Relaxed surfaces of SrPd5Sn3 (Cmcm)

Miller indices refer to the conventional cell with roughly a = 4.2 Å, b = 13.9 Å, c = 13.5 Å. A slab's termination, or an adsorbate's site, needn't be the most stable one. Unless it was free, the lattice is the bulk crystal's, which may come from another functional.

A (010) slab with N added as an adsorbate (1 N, 40 Pd, 24 Sn and 8 Sr atoms), relaxed in RPBE with the first 48 atoms held:
73
Lattice="8.4292 0 0 0 13.669 0 0 0 27.8258" pbc="T T F"
Pd 0 7.766 6.566
Pd 4.215 7.766 6.566
Pd 0 12.737 6.566
Pd 4.215 12.737 6.566
Sn 2.107 0.602 7.277
Sn 6.322 0.602 7.277
Sn 2.107 6.232 7.277
Sn 6.322 6.232 7.277
Sr 0 3.417 7.577
Sr 4.215 3.417 7.577
Sn 0 10.252 7.594
Sn 4.215 10.252 7.594
Pd 2.107 8.788 8.504
Pd 6.322 8.788 8.504
Pd 2.107 11.716 8.504
Pd 6.322 11.716 8.504
Pd 0 0.109 9.127
Pd 4.215 0.109 9.127
Pd 0 6.725 9.127
Pd 4.215 6.725 9.127
Pd 2.107 2.003 9.813
Pd 6.322 2.003 9.813
Pd 2.107 4.831 9.813
Pd 6.322 4.831 9.813
Sn 2.107 7.373 10.811
Sn 6.322 7.373 10.811
Sn 2.107 13.13 10.811
Sn 6.322 13.13 10.811
Sn 0 3.417 10.926
Sn 4.215 3.417 10.926
Sr 0 10.252 11.315
Sr 4.215 10.252 11.315
Pd 0 0.899 11.907
Pd 4.215 0.899 11.907
Pd 0 5.935 11.907
Pd 4.215 5.935 11.907
Pd 2.107 7.734 13.419
Pd 6.322 7.734 13.419
Pd 2.107 12.77 13.419
Pd 6.322 12.77 13.419
Sr 2.107 3.417 14.011
Sr 6.322 3.417 14.011
Sn 2.107 10.252 14.4
Sn 6.322 10.252 14.4
Sn 0 0.539 14.515
Sn 4.215 0.539 14.515
Sn 0 6.296 14.515
Sn 4.215 6.296 14.515
Pd 0 11.674 15.436
Pd 4.215 8.822 15.483
Pd 4.215 11.666 15.506
Pd 0 8.818 15.633
Pd 2.077 6.859 16.199
Pd 6.352 6.859 16.199
Pd 2.106 13.535 16.198
Pd 6.323 13.535 16.198
Pd 0 1.948 16.816
Pd 4.215 1.896 16.828
Pd 0 4.825 16.777
Pd 4.215 4.808 16.766
Sn 2.121 3.368 17.721
Sn 6.308 3.368 17.721
N 0 9.086 17.792
Sr 2.088 10.239 17.845
Sr 6.341 10.239 17.845
Sn 4.215 7.442 17.933
Sn 4.215 13.035 18.047
Sn 0 13.095 18.004
Sn 0 7.123 18.402
Pd 2.118 0.903 18.77
Pd 6.311 0.903 18.77
Pd 2.285 5.813 18.802
Pd 6.144 5.813 18.802

A (010) slab (40 Pd, 24 Sn and 8 Sr atoms), relaxed in RPBE with the first 48 atoms held:
72
Lattice="8.4292 0 0 0 13.669 0 0 0 27.8258" pbc="T T F"
Pd 0 7.766 6.566
Pd 4.215 7.766 6.566
Pd 0 12.737 6.566
Pd 4.215 12.737 6.566
Sn 2.107 0.602 7.277
Sn 6.322 0.602 7.277
Sn 2.107 6.232 7.277
Sn 6.322 6.232 7.277
Sr 0 3.417 7.577
Sr 4.215 3.417 7.577
Sn 0 10.252 7.594
Sn 4.215 10.252 7.594
Pd 2.107 8.788 8.504
Pd 6.322 8.788 8.504
Pd 2.107 11.716 8.504
Pd 6.322 11.716 8.504
Pd 0 0.109 9.127
Pd 4.215 0.109 9.127
Pd 0 6.725 9.127
Pd 4.215 6.725 9.127
Pd 2.107 2.003 9.813
Pd 6.322 2.003 9.813
Pd 2.107 4.831 9.813
Pd 6.322 4.831 9.813
Sn 2.107 7.373 10.811
Sn 6.322 7.373 10.811
Sn 2.107 13.13 10.811
Sn 6.322 13.13 10.811
Sn 0 3.417 10.926
Sn 4.215 3.417 10.926
Sr 0 10.252 11.315
Sr 4.215 10.252 11.315
Pd 0 0.899 11.907
Pd 4.215 0.899 11.907
Pd 0 5.935 11.907
Pd 4.215 5.935 11.907
Pd 2.107 7.734 13.419
Pd 6.322 7.734 13.419
Pd 2.107 12.77 13.419
Pd 6.322 12.77 13.419
Sr 2.107 3.417 14.011
Sr 6.322 3.417 14.011
Sn 2.107 10.252 14.4
Sn 6.322 10.252 14.4
Sn 0 0.539 14.515
Sn 4.215 0.539 14.515
Sn 0 6.296 14.515
Sn 4.215 6.296 14.515
Pd 0 8.833 15.518
Pd 4.214 8.833 15.52
Pd 0 11.659 15.521
Pd 4.214 11.661 15.524
Pd 2.107 6.926 16.192
Pd 6.322 6.927 16.192
Pd 6.325 13.549 16.198
Pd 2.104 13.551 16.198
Pd -0.001 1.924 16.838
Pd 4.216 1.924 16.834
Pd 0 4.848 16.804
Pd 4.215 4.844 16.8
Sn 2.108 3.385 17.737
Sn 6.322 3.385 17.74
Sr 2.104 10.219 17.751
Sr 6.325 10.219 17.75
Sn 0 7.404 18.042
Sn 4.214 7.403 18.039
Sn 4.214 13.032 18.049
Sn 0 13.036 18.058
Pd 2.108 5.869 18.747
Pd 6.321 5.87 18.747
Pd 2.111 0.895 18.769
Pd 6.318 0.894 18.769

A (010) slab with CO added as an adsorbate (1 C, 1 O, 40 Pd, 24 Sn and 8 Sr atoms), relaxed in r2SCAN with the first 36 atoms held:
74
Lattice="8.292 0 0 0 13.3786 0 0 0 27.5839" pbc="T T F"
Pd 0 7.61 6.568
Pd 4.146 7.61 6.568
Pd 0 12.458 6.568
Pd 4.146 12.458 6.568
Sn 2.073 0.589 7.251
Sn 6.219 0.589 7.251
Sn 2.073 6.101 7.251
Sn 6.219 6.101 7.251
Sr 0 3.345 7.476
Sr 4.146 3.345 7.476
Sn 0 10.034 7.604
Sn 4.146 10.034 7.604
Pd 2.073 8.592 8.461
Pd 6.219 8.592 8.461
Pd 2.073 11.476 8.461
Pd 6.219 11.476 8.461
Pd 0 0.094 9.078
Pd 4.146 0.094 9.078
Pd 0 6.595 9.078
Pd 4.146 6.595 9.078
Pd 2.073 1.949 9.723
Pd 6.219 1.949 9.723
Pd 2.073 4.74 9.723
Pd 6.219 4.74 9.723
Sn 2.073 7.226 10.735
Sn 6.219 7.226 10.735
Sn 2.073 12.842 10.735
Sn 6.219 12.842 10.735
Sn 0 3.345 10.789
Sn 4.146 3.345 10.789
Sr 0 10.034 11.28
Sr 4.146 10.034 11.28
Pd 0 0.886 11.789
Pd 4.146 0.886 11.789
Pd 0 5.803 11.789
Pd 4.146 5.803 11.789
Pd 2.073 7.559 13.314
Pd 6.219 7.557 13.295
Pd 2.073 12.511 13.294
Pd 6.219 12.5 13.297
Sr 2.073 3.331 13.771
Sr 6.219 3.357 13.764
Sn 2.073 10.041 14.271
Sn 6.219 10.027 14.278
Sn 4.152 0.547 14.351
Sn 8.286 0.547 14.351
Sn 0.012 6.146 14.35
Sn 4.134 6.146 14.35
Pd 0.01 8.64 15.326
Pd 4.136 8.64 15.326
Pd 4.148 11.431 15.342
Pd 8.29 11.431 15.342
Pd 6.219 6.786 15.993
Pd 2.073 13.277 16.005
Pd 6.219 13.273 16.016
Pd 2.073 6.755 16.07
Pd 0.01 1.91 16.621
Pd 4.136 1.91 16.621
Pd 4.148 4.798 16.631
Pd 8.29 4.798 16.631
Sn 6.219 3.338 17.447
Sn 2.073 3.378 17.463
Sr 2.073 10.029 17.583
Sr 6.219 10.056 17.588
Sn 4.161 7.297 17.815
Sn 8.276 7.297 17.815
Sn 0.008 12.801 17.83
Sn 4.138 12.801 17.83
Pd 2.073 0.95 18.502
Pd 6.219 0.924 18.514
Pd 6.219 5.772 18.501
Pd 2.073 5.814 18.639
C 2.073 5.55 20.535
O 2.073 5.413 21.669

A (010) slab with CO added as an adsorbate (1 C, 1 O, 40 Pd, 24 Sn and 8 Sr atoms), relaxed in r2SCAN with the first 36 atoms held:
74
Lattice="8.292 0 0 0 13.3786 0 0 0 27.5839" pbc="T T F"
Pd 0 7.61 6.568
Pd 4.146 7.61 6.568
Pd 0 12.458 6.568
Pd 4.146 12.458 6.568
Sn 2.073 0.589 7.251
Sn 6.219 0.589 7.251
Sn 2.073 6.101 7.251
Sn 6.219 6.101 7.251
Sr 0 3.345 7.476
Sr 4.146 3.345 7.476
Sn 0 10.034 7.604
Sn 4.146 10.034 7.604
Pd 2.073 8.592 8.461
Pd 6.219 8.592 8.461
Pd 2.073 11.476 8.461
Pd 6.219 11.476 8.461
Pd 0 0.094 9.078
Pd 4.146 0.094 9.078
Pd 0 6.595 9.078
Pd 4.146 6.595 9.078
Pd 2.073 1.949 9.723
Pd 6.219 1.949 9.723
Pd 2.073 4.74 9.723
Pd 6.219 4.74 9.723
Sn 2.073 7.226 10.735
Sn 6.219 7.226 10.735
Sn 2.073 12.842 10.735
Sn 6.219 12.842 10.735
Sn 0 3.345 10.789
Sn 4.146 3.345 10.789
Sr 0 10.034 11.28
Sr 4.146 10.034 11.28
Pd 0 0.886 11.789
Pd 4.146 0.886 11.789
Pd 0 5.803 11.789
Pd 4.146 5.803 11.789
Pd 2.082 7.581 13.288
Pd 6.217 7.586 13.288
Pd 2.101 12.549 13.311
Pd 6.197 12.555 13.31
Sr 2.063 3.379 13.775
Sr 6.232 3.373 13.775
Sn 0.006 0.552 14.333
Sn 0.002 6.182 14.344
Sn 2.107 10.051 14.253
Sn 6.191 10.058 14.251
Sn 4.146 0.603 14.391
Sn 4.151 6.171 14.351
Pd 0.005 11.442 15.177
Pd 0.001 8.675 15.314
Pd 4.152 8.67 15.346
Pd 4.148 11.473 15.353
Pd 2.077 6.845 16.007
Pd 6.222 6.84 16.008
Pd 2.109 13.362 16.086
Pd 6.189 13.359 16.079
Pd -0.001 2.079 16.408
Pd 4.155 1.972 16.722
Pd 0.008 4.898 16.658
Pd 4.145 4.862 16.652
Sn 2.07 3.43 17.474
Sn 6.23 3.445 17.472
Sr 2.15 10.078 17.579
Sr 6.149 10.071 17.579
Sn 0 12.575 17.595
Sn 0.007 7.378 17.832
Sn 4.147 7.334 17.851
Sn 4.149 12.983 17.949
Pd 2.065 5.851 18.529
Pd 6.235 5.861 18.532
Pd 1.54 1.06 18.631
Pd 6.745 1.066 18.619
C 8.286 1.588 19.895
O 8.28 2.003 20.978

A (010) slab with H added as an adsorbate (1 H, 40 Pd, 24 Sn and 8 Sr atoms), relaxed in RPBE with the first 48 atoms held:
73
Lattice="8.4292 0 0 0 13.669 0 0 0 27.8258" pbc="T T F"
Pd 0 7.766 6.566
Pd 4.215 7.766 6.566
Pd 0 12.737 6.566
Pd 4.215 12.737 6.566
Sn 2.107 0.602 7.277
Sn 6.322 0.602 7.277
Sn 2.107 6.232 7.277
Sn 6.322 6.232 7.277
Sr 0 3.417 7.577
Sr 4.215 3.417 7.577
Sn 0 10.252 7.594
Sn 4.215 10.252 7.594
Pd 2.107 8.788 8.504
Pd 6.322 8.788 8.504
Pd 2.107 11.716 8.504
Pd 6.322 11.716 8.504
Pd 0 0.109 9.127
Pd 4.215 0.109 9.127
Pd 0 6.725 9.127
Pd 4.215 6.725 9.127
Pd 2.107 2.003 9.813
Pd 6.322 2.003 9.813
Pd 2.107 4.831 9.813
Pd 6.322 4.831 9.813
Sn 2.107 7.373 10.811
Sn 6.322 7.373 10.811
Sn 2.107 13.13 10.811
Sn 6.322 13.13 10.811
Sn 0 3.417 10.926
Sn 4.215 3.417 10.926
Sr 0 10.252 11.315
Sr 4.215 10.252 11.315
Pd 0 0.899 11.907
Pd 4.215 0.899 11.907
Pd 0 5.935 11.907
Pd 4.215 5.935 11.907
Pd 2.107 7.734 13.419
Pd 6.322 7.734 13.419
Pd 2.107 12.77 13.419
Pd 6.322 12.77 13.419
Sr 2.107 3.417 14.011
Sr 6.322 3.417 14.011
Sn 2.107 10.252 14.4
Sn 6.322 10.252 14.4
Sn 0 0.539 14.515
Sn 4.215 0.539 14.515
Sn 0 6.296 14.515
Sn 4.215 6.296 14.515
Pd 0 8.829 15.461
Pd 4.215 8.847 15.521
Pd 0 11.66 15.513
Pd 4.215 11.667 15.506
Pd 2.102 6.985 16.21
Pd 6.328 6.985 16.21
Pd 2.106 13.542 16.198
Pd 6.323 13.542 16.198
Pd 0 4.798 16.749
Pd 0 1.929 16.837
Pd 4.215 1.914 16.836
Pd 4.215 4.855 16.805
Sn 2.12 3.387 17.749
Sn 6.309 3.387 17.749
Sr 2.054 10.224 17.783
Sr 6.375 10.224 17.783
Sn 0 7.405 18.011
Sn 4.215 7.393 18.036
Sn 4.215 13.011 18.039
Sn 0 13.082 18.042
Pd 2.09 5.885 18.736
Pd 6.339 5.885 18.736
Pd 2.13 0.898 18.766
Pd 6.299 0.898 18.766
H 0 9.217 18.905

A (010) slab with H added as an adsorbate (1 H, 40 Pd, 24 Sn and 8 Sr atoms), relaxed in RPBE with the first 48 atoms held:
73
Lattice="8.4292 0 0 0 13.669 0 0 0 27.8258" pbc="T T F"
Pd 0 7.766 6.566
Pd 4.215 7.766 6.566
Pd 0 12.737 6.566
Pd 4.215 12.737 6.566
Sn 2.107 0.602 7.277
Sn 6.322 0.602 7.277
Sn 2.107 6.232 7.277
Sn 6.322 6.232 7.277
Sr 0 3.417 7.577
Sr 4.215 3.417 7.577
Sn 0 10.252 7.594
Sn 4.215 10.252 7.594
Pd 2.107 8.788 8.504
Pd 6.322 8.788 8.504
Pd 2.107 11.716 8.504
Pd 6.322 11.716 8.504
Pd 0 0.109 9.127
Pd 4.215 0.109 9.127
Pd 0 6.725 9.127
Pd 4.215 6.725 9.127
Pd 2.107 2.003 9.813
Pd 6.322 2.003 9.813
Pd 2.107 4.831 9.813
Pd 6.322 4.831 9.813
Sn 2.107 7.373 10.811
Sn 6.322 7.373 10.811
Sn 2.107 13.13 10.811
Sn 6.322 13.13 10.811
Sn 0 3.417 10.926
Sn 4.215 3.417 10.926
Sr 0 10.252 11.315
Sr 4.215 10.252 11.315
Pd 0 0.899 11.907
Pd 4.215 0.899 11.907
Pd 0 5.935 11.907
Pd 4.215 5.935 11.907
Pd 2.107 7.734 13.419
Pd 6.322 7.734 13.419
Pd 2.107 12.77 13.419
Pd 6.322 12.77 13.419
Sr 2.107 3.417 14.011
Sr 6.322 3.417 14.011
Sn 2.107 10.252 14.4
Sn 6.322 10.252 14.4
Sn 0 0.539 14.515
Sn 4.215 0.539 14.515
Sn 0 6.296 14.515
Sn 4.215 6.296 14.515
Pd 0 11.668 15.419
Pd 0 8.843 15.504
Pd 4.215 8.842 15.504
Pd 4.215 11.666 15.51
Pd 2.107 6.979 16.201
Pd 6.322 6.979 16.201
Pd 2.143 13.588 16.229
Pd 6.286 13.588 16.229
Pd 0 2.079 16.651
Pd 4.215 4.924 16.835
Pd 4.215 1.995 16.866
Pd 0 4.963 16.856
Sn 2.101 3.462 17.729
Sn 6.328 3.462 17.729
Sr 2.168 10.275 17.752
Sr 6.261 10.275 17.752
Sn 0 12.868 17.904
Sn 0 7.498 18.069
Sn 4.215 7.467 18.067
Sn 4.215 13.262 18.153
Pd 1.678 1.022 18.814
Pd 6.752 1.022 18.814
Pd 2.103 5.948 18.767
Pd 6.326 5.948 18.767
H 0 1.324 19.479

A (010) slab with H added as an adsorbate (1 H, 40 Pd, 24 Sn and 8 Sr atoms), relaxed in RPBE with the first 48 atoms held:
73
Lattice="8.4292 0 0 0 13.669 0 0 0 27.8258" pbc="T T F"
Pd 0 7.766 6.566
Pd 4.215 7.766 6.566
Pd 0 12.737 6.566
Pd 4.215 12.737 6.566
Sn 2.107 0.602 7.277
Sn 6.322 0.602 7.277
Sn 2.107 6.232 7.277
Sn 6.322 6.232 7.277
Sr 0 3.417 7.577
Sr 4.215 3.417 7.577
Sn 0 10.252 7.594
Sn 4.215 10.252 7.594
Pd 2.107 8.788 8.504
Pd 6.322 8.788 8.504
Pd 2.107 11.716 8.504
Pd 6.322 11.716 8.504
Pd 0 0.109 9.127
Pd 4.215 0.109 9.127
Pd 0 6.725 9.127
Pd 4.215 6.725 9.127
Pd 2.107 2.003 9.813
Pd 6.322 2.003 9.813
Pd 2.107 4.831 9.813
Pd 6.322 4.831 9.813
Sn 2.107 7.373 10.811
Sn 6.322 7.373 10.811
Sn 2.107 13.13 10.811
Sn 6.322 13.13 10.811
Sn 0 3.417 10.926
Sn 4.215 3.417 10.926
Sr 0 10.252 11.315
Sr 4.215 10.252 11.315
Pd 0 0.899 11.907
Pd 4.215 0.899 11.907
Pd 0 5.935 11.907
Pd 4.215 5.935 11.907
Pd 2.107 7.734 13.419
Pd 6.322 7.734 13.419
Pd 2.107 12.77 13.419
Pd 6.322 12.77 13.419
Sr 2.107 3.417 14.011
Sr 6.322 3.417 14.011
Sn 2.107 10.252 14.4
Sn 6.322 10.252 14.4
Sn 0 0.539 14.515
Sn 4.215 0.539 14.515
Sn 0 6.296 14.515
Sn 4.215 6.296 14.515
Pd 4.219 8.842 15.52
Pd 8.425 8.842 15.52
Pd 0.003 11.667 15.523
Pd 4.212 11.667 15.522
Pd 6.322 6.942 16.206
Pd 2.107 6.966 16.202
Pd 2.107 13.584 16.188
Pd 6.322 13.563 16.204
Pd 4.219 1.977 16.793
Pd 8.424 1.977 16.792
Pd 0.03 4.892 16.828
Pd 4.185 4.892 16.828
Sn 6.322 3.46 17.695
Sr 6.322 10.28 17.749
Sn 2.107 3.383 17.811
Sr 2.107 10.285 17.758
Sn 4.216 7.452 18.052
Sn 8.428 7.452 18.052
Sn 0.012 13.107 18.07
Sn 4.203 13.107 18.07
Pd 6.322 0.973 18.749
Pd 2.107 0.906 18.821
Pd 2.107 5.912 18.754
Pd 6.322 5.925 18.777
H 2.104 1.189 20.405
